Relaxed point defects in YLu2N3 (Immm)

Each is one defect in a periodic cell, named by the atoms that it adds and removes. Nearby atoms may have rearranged, and its site needn't be the most stable one. Unless it was free, the lattice is the bulk crystal's, which may come from another functional.

One N vacancy (Lu20N29Y10), relaxed in r2SCAN:
59
Lattice="-8.4649 -2.3965 5.0827 0 4.793 -10.1654 -5.079 -7.1895 -5.0827" pbc="T T T"
N -6.763 -2.402 -13.503
Lu -8.474 -2.411 -11.857
Lu -5.147 -2.396 -11.935
Y -6.763 -4.791 -10.168
N -10.154 -2.396 -10.165
N -6.769 -2.391 -10.167
Y -6.762 -0.008 -10.161
Y -3.387 0.054 -10.168
N -3.383 2.373 -10.164
Lu -11.849 -2.407 -8.463
Lu -8.474 -2.385 -8.472
Lu -5.08 2.394 -8.455
Lu -1.695 2.391 -8.47
N -11.851 -4.794 -8.412
N -8.473 -4.793 -8.421
N -5.077 -4.78 -8.434
Lu -5.148 -2.396 -8.395
N -8.469 0 -8.432
N -5.077 -0.006 -8.44
Lu -10.089 -4.794 -6.853
Lu -6.763 -4.804 -6.776
N -10.16 -2.409 -6.814
N -6.764 -2.396 -6.827
N -3.386 -2.396 -6.836
Lu -6.78 0.009 -6.769
Lu -3.385 -0.01 -6.786
N -3.391 2.404 -6.821
Y -8.475 -7.181 -5.088
N -8.468 -4.798 -5.081
N -5.082 -4.794 -5.083
Y -8.474 -2.399 -5.08
Y -5.08 -2.394 -5.065
N -8.464 -0.001 -5.085
N -5.079 0 -5.083
N -1.694 0.001 -5.081
Y -5.078 2.394 -5.101
N -10.16 -7.18 -3.353
Lu -6.763 -4.779 -3.392
N -10.159 -2.402 -3.352
Lu -6.772 0.01 -3.379
Lu -3.378 -0.009 -3.397
Lu -10.089 -4.794 -3.314
N -6.767 -2.404 -3.344
N -3.388 -2.391 -3.346
Lu -11.853 -7.179 -1.703
N -8.474 -4.787 -1.745
N -5.077 -4.802 -1.73
Lu -8.463 -2.391 -1.695
Lu -5.078 -2.394 -1.71
N -8.464 0.006 -1.731
N -5.081 0.006 -1.725
N -1.689 0 -1.734
Y -10.158 -4.795 0.017
N -6.775 -2.373 -0.001
Y -6.771 -0.054 0.002
Lu -8.469 -2.403 1.701
N -6.77 -2.402 3.346
Lu -10.154 -4.786 3.382
Y -8.465 -2.395 5.065
